Relaxed structures from a DFT study of WF6 adsorbed on a free monolayer of MoS2

They can include metastable forms and reference structures, such as a clean host or a free molecule. Learned potentials proposed many of the starting structures, and made any amorphous part.

A slab (F6Mo16S32W), relaxed in r2SCAN+rVV10 with the first atom held:
55
Lattice="12.6927 0 0 -6.3464 10.9922 0 0 0 24" pbc="T T F"
S 1.587 0.916 5
S 4.759 0.915 4.999
S 7.933 0.915 4.998
S 11.107 0.915 4.999
S 0 3.663 4.999
S 3.172 3.663 4.999
S 6.347 3.664 4.998
S 9.519 3.664 4.999
S -1.586 6.412 4.998
S 1.586 6.411 4.999
S 4.759 6.412 4.998
S 7.933 6.411 4.999
S -3.173 9.16 4.999
S 0 9.16 4.999
S 3.173 9.16 4.999
S 6.347 9.16 4.999
Mo 0 1.832 6.555
Mo 3.173 1.832 6.555
Mo 6.347 1.831 6.553
Mo 9.519 1.831 6.553
Mo -1.586 4.58 6.554
Mo 1.587 4.58 6.555
Mo 4.759 4.58 6.553
Mo 7.933 4.58 6.555
Mo -3.172 7.328 6.554
Mo 0 7.328 6.554
Mo 3.173 7.328 6.554
Mo 6.345 7.328 6.553
Mo -4.76 10.076 6.555
Mo -1.587 10.076 6.555
Mo 1.587 10.076 6.554
Mo 4.76 10.076 6.555
S 1.587 0.916 8.11
S 4.761 0.916 8.11
S 7.933 0.915 8.11
S 11.105 0.916 8.11
S 0 3.664 8.11
S 3.174 3.664 8.11
S 6.343 3.662 8.106
S 9.522 3.662 8.107
S -1.587 6.412 8.11
S 1.587 6.412 8.11
S 4.759 6.412 8.11
S 7.933 6.415 8.107
S -3.173 9.159 8.11
S 0 9.16 8.11
S 3.173 9.16 8.11
S 6.346 9.159 8.11
F 7.913 3.058 10.941
F 6.611 5.316 10.944
F 9.215 5.314 10.96
W 7.906 4.557 12.009
F 6.599 3.802 13.057
F 9.198 3.801 13.076
F 7.9 6.052 13.079

A slab (F6Mo16S32W), relaxed in r2SCAN+rVV10 with the first atom held:
55
Lattice="12.6927 0 0 -6.3464 10.9922 0 0 0 24" pbc="T T F"
S 1.587 0.916 5
S 4.763 0.916 5.003
S 7.934 0.916 5.006
S 11.105 0.916 5.003
S 0 3.666 5.003
S 3.175 3.666 5.003
S 6.348 3.665 5.006
S 9.52 3.665 5.006
S -1.586 6.413 5.006
S 1.587 6.413 5.005
S 4.761 6.413 5.006
S 7.934 6.412 5.006
S -3.171 9.159 5.003
S 0.001 9.16 5.005
S 3.174 9.161 5.006
S 6.346 9.159 5.003
Mo -0.001 1.833 6.556
Mo 3.175 1.833 6.556
Mo 6.347 1.832 6.561
Mo 9.521 1.832 6.561
Mo -1.585 4.58 6.561
Mo 1.587 4.58 6.559
Mo 4.76 4.581 6.561
Mo 7.934 4.58 6.562
Mo -3.172 7.329 6.561
Mo 0.001 7.329 6.561
Mo 3.174 7.329 6.561
Mo 6.347 7.329 6.561
Mo -4.759 10.075 6.556
Mo -1.586 10.077 6.559
Mo 1.587 10.077 6.561
Mo 4.761 10.077 6.559
S 1.588 0.916 8.101
S 4.759 0.917 8.115
S 7.934 0.917 8.117
S 11.109 0.917 8.115
S 0.002 3.663 8.115
S 3.173 3.663 8.114
S 6.347 3.664 8.117
S 9.521 3.664 8.117
S -1.586 6.413 8.116
S 1.587 6.412 8.116
S 4.761 6.412 8.116
S 7.934 6.413 8.117
S -3.173 9.162 8.115
S 0 9.161 8.116
S 3.175 9.161 8.116
S 6.348 9.162 8.115
F 0.287 1.679 11.004
F 2.894 1.721 10.996
F -4.72 10.436 11.022
W 1.606 0.959 12.066
F 0.322 0.199 13.14
F 2.92 0.24 13.131
F 1.585 2.47 13.112

A slab (F6Mo16S32W), relaxed in r2SCAN+rVV10 with the first atom held:
55
Lattice="12.6927 0 0 -6.3464 10.9922 0 0 0 24" pbc="T T F"
S 1.587 0.916 5
S 4.761 0.915 5.004
S 7.932 0.915 5.006
S 11.104 0.915 5.003
S -0.001 3.665 5.003
S 3.173 3.665 5.004
S 6.346 3.663 5.005
S 9.519 3.664 5.005
S -1.586 6.412 5.005
S 1.586 6.412 5.007
S 4.758 6.412 5.005
S 7.933 6.411 5.005
S -3.172 9.159 5.003
S 0 9.159 5.007
S 3.172 9.159 5.007
S 6.344 9.159 5.003
Mo -0.002 1.832 6.556
Mo 3.174 1.832 6.556
Mo 6.346 1.831 6.56
Mo 9.519 1.831 6.56
Mo -1.587 4.58 6.56
Mo 1.586 4.579 6.561
Mo 4.759 4.58 6.56
Mo 7.933 4.579 6.561
Mo -3.174 7.327 6.56
Mo -0.001 7.327 6.562
Mo 3.173 7.327 6.562
Mo 6.346 7.327 6.56
Mo -4.76 10.074 6.556
Mo -1.588 10.076 6.561
Mo 1.586 10.076 6.562
Mo 4.76 10.076 6.561
S 1.586 0.915 8.101
S 4.758 0.916 8.116
S 7.933 0.916 8.116
S 11.107 0.917 8.115
S -0.001 3.662 8.115
S 3.173 3.662 8.116
S 6.346 3.663 8.116
S 9.519 3.663 8.116
S -1.588 6.411 8.116
S 1.586 6.411 8.117
S 4.76 6.411 8.116
S 7.932 6.412 8.115
S -3.175 9.16 8.115
S -0.001 9.16 8.117
S 3.174 9.16 8.117
S 6.347 9.159 8.115
F 0.235 0.125 10.989
F 2.842 0.141 11.03
F 1.526 2.39 11.028
W 1.517 0.876 12.074
F 0.197 1.61 13.121
F -4.837 10.359 13.122
F 2.795 1.624 13.164
